Relaxed structures: Immm Nb3B4(001) on Cmcm SnSe(010)

9 cells of Nb3B4(001) on 5 of SnSe(010), with [100] along [10-2]; the film is strained by +0.5% and −4.0% in the plane and +1.0% along its normal. The learned potential PET-MAD placed the film on the substrate, for up to three pairs of terminations. DFT then relaxed up to 6 Å on each side of the interface, with the rest of the substrate held and the rest of the film rigid, and the same atoms of each slab alone.

The interface (72 B, 54 Nb, 40 Se and 40 Sn atoms), relaxed in r2SCAN+rVV10:
206
Lattice="-8.4568 4.2553 0 -4.2284 -8.5105 0 0 0 50.4" pbc="T T F"
Sn -11.764 -4.422 7.557
Sn -7.536 -4.422 7.557
Sn -3.308 -4.422 7.557
Sn -7.536 -0.167 7.557
Sn -3.308 -0.167 7.557
Se -5.265 -6.454 7.803
Se -9.493 -2.199 7.803
Se -5.265 -2.199 7.803
Se -9.493 2.057 7.803
Se -5.265 2.057 7.803
Se -11.612 -4.332 10.258
Se -7.384 -4.332 10.258
Se -3.156 -4.332 10.258
Se -7.384 -0.076 10.258
Se -3.156 -0.076 10.258
Sn -5.438 -6.571 10.506
Sn -9.666 -2.316 10.506
Sn -5.438 -2.316 10.506
Sn -1.209 -2.316 10.506
Sn -5.438 1.939 10.506
Sn -7.4 -6.383 13.494
Sn -3.171 -6.383 13.494
Sn -7.4 -2.128 13.494
Sn -3.171 -2.128 13.494
Sn -7.4 2.128 13.494
Se -9.514 -4.255 13.74
Se -5.285 -4.255 13.74
Se -9.514 0 13.74
Se -5.285 0 13.74
Se -1.057 0 13.74
Se -7.4 -6.383 16.2
Se -3.171 -6.383 16.2
Se -7.4 -2.128 16.2
Se -3.171 -2.128 16.2
Se -7.4 2.128 16.2
Sn -9.514 -4.255 16.446
Sn -5.285 -4.255 16.446
Sn -9.514 0 16.446
Sn -5.285 0 16.446
Sn -1.057 0 16.446
Sn -11.628 -4.255 19.363
Sn -7.4 -4.255 19.363
Sn -3.171 -4.255 19.363
Sn -7.4 0 19.363
Sn -3.171 0 19.363
Se -5.285 -6.383 19.609
Se -9.514 -2.128 19.609
Se -5.285 -2.128 19.609
Se -1.057 -2.128 19.609
Se -5.286 2.128 19.609
Se -11.628 -4.255 22.069
Se -7.4 -4.255 22.069
Se -3.171 -4.255 22.069
Se -7.4 0 22.069
Se -3.171 0 22.069
Sn -5.285 -6.383 22.315
Sn -9.514 -2.128 22.315
Sn -5.285 -2.128 22.315
Sn -1.057 -2.128 22.315
Sn -5.286 2.128 22.315
Sn -7.33 -2.56 24.857
Se -0.872 -0.118 25.14
Sn -11.321 -2.639 25.244
Sn -7.014 1.938 25.231
Se -9.264 -4.441 25.274
Se -9.277 0.128 25.598
Se -5.379 -4.304 25.669
Sn -2.71 -2.052 25.808
Sn -6.969 -6.71 25.988
Se -5.392 -0.137 26.066
Sn -10.897 -3.267 28.051
Sn -5.555 -3.659 28.217
Sn -8.846 0.311 28.159
Se -8.176 -2.419 28.273
Se -7.574 2.684 28.257
Se -3.027 -4.853 28.417
Sn -5.511 -7.03 28.578
Sn -5.661 -0.212 28.669
Se -2.652 -1.585 28.828
Se -8.349 -5.657 28.907
Nb -9.07 -3.629 30.51
Nb -2.074 -3.609 30.542
Nb -7.707 -0.839 30.537
Nb -0.638 -0.815 30.517
Nb -3.477 0.641 30.536
Nb -6.255 2.049 30.513
Nb -3.445 -6.427 30.556
Nb -6.316 -5.057 30.603
Nb -4.806 -2.182 30.561
B -5.568 -7.186 31.408
B -11.2 -4.326 31.376
B -4.171 -4.318 31.412
B -6.968 -2.921 31.398
B -9.798 -1.493 31.397
B -5.576 -0.075 31.432
B -8.388 1.328 31.372
B -8.402 -5.762 31.507
B -2.732 -1.481 31.488
B -4.171 -7.896 32.276
B -6.984 -6.484 32.317
B -9.811 -5.057 32.299
B -2.75 -5.03 32.299
B -5.567 -3.617 32.305
B -8.39 -2.223 32.291
B -1.321 -2.187 32.306
B -4.152 -0.768 32.319
B -6.972 0.639 32.278
Nb -4.863 -5.755 33.223
Nb -7.686 -4.333 33.248
Nb -10.502 -2.918 33.22
Nb -3.448 -2.909 33.249
Nb -6.276 -1.497 33.224
Nb -9.088 -0.077 33.218
Nb -7.681 2.761 33.218
Nb -2.043 -0.071 33.255
Nb -4.861 1.333 33.262
B -4.154 -7.883 34.137
B -9.802 -5.04 34.144
B -2.746 -5.042 34.139
B -5.567 -3.624 34.144
B -8.39 -2.206 34.136
B -1.331 -2.209 34.144
B -6.983 0.633 34.138
B -6.975 -6.463 34.152
B -4.159 -0.788 34.152
B -5.565 -7.169 35.107
B -8.385 -5.751 35.107
B -11.207 -4.335 35.093
B -4.158 -4.338 35.098
B -6.979 -2.911 35.099
B -9.795 -1.496 35.091
B -2.746 -1.496 35.109
B -5.571 -0.079 35.105
B -8.384 1.343 35.096
Nb -3.453 -6.461 35.874
Nb -6.272 -5.043 35.874
Nb -9.091 -3.624 35.874
Nb -2.043 -3.624 35.874
Nb -4.862 -2.206 35.874
Nb -7.681 -0.787 35.874
Nb -0.634 -0.787 35.874
Nb -3.453 0.631 35.874
Nb -6.272 2.05 35.874
Nb -5.568 -7.17 37.712
Nb -8.386 -5.752 37.712
Nb -11.206 -4.333 37.712
Nb -4.158 -4.333 37.712
Nb -6.977 -2.915 37.712
Nb -9.796 -1.497 37.712
Nb -2.749 -1.497 37.712
Nb -5.568 -0.078 37.712
Nb -8.386 1.34 37.712
B -3.454 -6.46 38.463
B -6.273 -5.042 38.463
B -9.092 -3.623 38.463
B -2.045 -3.623 38.463
B -4.864 -2.205 38.463
B -7.683 -0.786 38.463
B -0.635 -0.787 38.463
B -3.454 0.632 38.463
B -6.273 2.05 38.463
B -4.865 -5.751 39.423
B -7.684 -4.332 39.423
B -10.503 -2.914 39.423
B -3.456 -2.914 39.423
B -6.275 -1.496 39.423
B -9.094 -0.077 39.423
B -2.046 -0.077 39.423
B -4.865 1.341 39.423
B -7.684 2.76 39.423
Nb -4.16 -7.878 40.325
Nb -6.979 -6.459 40.325
Nb -9.798 -5.041 40.325
Nb -2.75 -5.041 40.325
Nb -5.569 -3.622 40.325
Nb -8.388 -2.204 40.325
Nb -1.341 -2.204 40.325
Nb -4.16 -0.786 40.325
Nb -6.979 0.633 40.325
B -4.865 -5.752 41.237
B -7.684 -4.334 41.237
B -10.503 -2.915 41.237
B -3.456 -2.915 41.237
B -6.275 -1.497 41.237
B -9.094 -0.078 41.237
B -2.046 -0.078 41.237
B -4.865 1.34 41.237
B -7.684 2.759 41.237
B -3.456 -6.463 42.19
B -6.275 -5.044 42.19
B -9.094 -3.626 42.19
B -2.046 -3.626 42.19
B -4.865 -2.207 42.19
B -7.684 -0.789 42.19
B -0.637 -0.789 42.19
B -3.456 0.63 42.19
B -6.275 2.048 42.19
Nb -5.569 -7.171 42.908
Nb -8.388 -5.752 42.908
Nb -11.207 -4.334 42.908
Nb -4.16 -4.334 42.908
Nb -6.979 -2.915 42.908
Nb -9.798 -1.497 42.908
Nb -2.751 -1.497 42.908
Nb -5.569 -0.079 42.908
Nb -8.388 1.34 42.908

The strained slab of Immm Nb3B4(001) alone (72 B and 54 Nb atoms), relaxed in r2SCAN+rVV10:
126
Lattice="-8.4568 4.2553 0 -4.2284 -8.5105 0 0 0 25.6" pbc="T T F"
Nb -3.429 -6.492 6.642
Nb -6.248 -5.073 6.642
Nb -9.067 -3.655 6.642
Nb -2.02 -3.655 6.642
Nb -4.839 -2.236 6.642
Nb -7.658 -0.818 6.642
Nb -0.611 -0.818 6.642
Nb -3.429 0.601 6.642
Nb -6.248 2.019 6.642
B -5.544 -7.201 7.376
B -8.363 -5.782 7.376
B -11.181 -4.364 7.376
B -4.134 -4.364 7.376
B -6.953 -2.945 7.376
B -9.772 -1.527 7.376
B -2.725 -1.527 7.376
B -5.544 -0.109 7.376
B -8.363 1.31 7.376
B -4.134 -7.91 8.284
B -6.953 -6.491 8.284
B -9.772 -5.073 8.284
B -2.725 -5.073 8.284
B -5.544 -3.655 8.284
B -8.363 -2.236 8.284
B -1.315 -2.236 8.284
B -4.134 -0.818 8.284
B -6.953 0.601 8.284
Nb -4.839 -5.782 9.234
Nb -7.658 -4.364 9.234
Nb -10.477 -2.945 9.234
Nb -3.43 -2.945 9.234
Nb -6.248 -1.527 9.234
Nb -9.067 -0.109 9.234
Nb -2.02 -0.109 9.234
Nb -4.839 1.31 9.234
Nb -7.658 2.728 9.234
B -4.134 -7.91 10.148
B -6.953 -6.491 10.148
B -9.772 -5.073 10.148
B -2.725 -5.073 10.148
B -5.544 -3.655 10.148
B -8.363 -2.236 10.148
B -1.315 -2.236 10.148
B -4.134 -0.818 10.148
B -6.953 0.601 10.148
B -5.544 -7.201 11.103
B -8.363 -5.782 11.103
B -11.182 -4.364 11.103
B -4.134 -4.364 11.103
B -6.953 -2.945 11.103
B -9.772 -1.527 11.103
B -2.725 -1.527 11.103
B -5.544 -0.109 11.103
B -8.363 1.31 11.103
Nb -3.429 -6.491 11.881
Nb -6.248 -5.073 11.881
Nb -9.067 -3.655 11.881
Nb -2.02 -3.655 11.881
Nb -4.839 -2.236 11.881
Nb -7.658 -0.818 11.881
Nb -0.611 -0.818 11.881
Nb -3.429 0.601 11.881
Nb -6.248 2.019 11.881
Nb -5.544 -7.201 13.719
Nb -8.363 -5.782 13.719
Nb -11.182 -4.364 13.719
Nb -4.135 -4.364 13.719
Nb -6.954 -2.945 13.719
Nb -9.773 -1.527 13.719
Nb -2.725 -1.527 13.719
Nb -5.544 -0.109 13.719
Nb -8.363 1.31 13.719
B -3.431 -6.491 14.469
B -6.25 -5.072 14.469
B -9.069 -3.654 14.469
B -2.021 -3.654 14.469
B -4.84 -2.235 14.469
B -7.659 -0.817 14.469
B -0.612 -0.817 14.469
B -3.431 0.601 14.469
B -6.25 2.02 14.469
B -4.842 -5.781 15.429
B -7.661 -4.363 15.429
B -10.48 -2.944 15.429
B -3.433 -2.944 15.429
B -6.251 -1.526 15.429
B -9.07 -0.108 15.429
B -2.023 -0.108 15.429
B -4.842 1.311 15.429
B -7.661 2.729 15.429
Nb -4.136 -7.908 16.332
Nb -6.955 -6.49 16.332
Nb -9.774 -5.071 16.332
Nb -2.727 -5.071 16.332
Nb -5.546 -3.653 16.332
Nb -8.365 -2.234 16.332
Nb -1.317 -2.234 16.332
Nb -4.136 -0.816 16.332
Nb -6.955 0.602 16.332
B -4.842 -5.782 17.244
B -7.661 -4.364 17.244
B -10.48 -2.946 17.244
B -3.433 -2.946 17.244
B -6.251 -1.527 17.244
B -9.07 -0.109 17.244
B -2.023 -0.109 17.244
B -4.842 1.31 17.244
B -7.661 2.728 17.244
B -3.432 -6.493 18.197
B -6.251 -5.075 18.197
B -9.07 -3.656 18.197
B -2.023 -3.656 18.197
B -4.842 -2.238 18.197
B -7.661 -0.819 18.197
B -0.614 -0.819 18.197
B -3.432 0.599 18.197
B -6.251 2.017 18.197
Nb -5.546 -7.201 18.914
Nb -8.365 -5.783 18.914
Nb -11.184 -4.364 18.914
Nb -4.136 -4.364 18.914
Nb -6.955 -2.946 18.914
Nb -9.774 -1.527 18.914
Nb -2.727 -1.527 18.914
Nb -5.546 -0.109 18.914
Nb -8.365 1.309 18.914
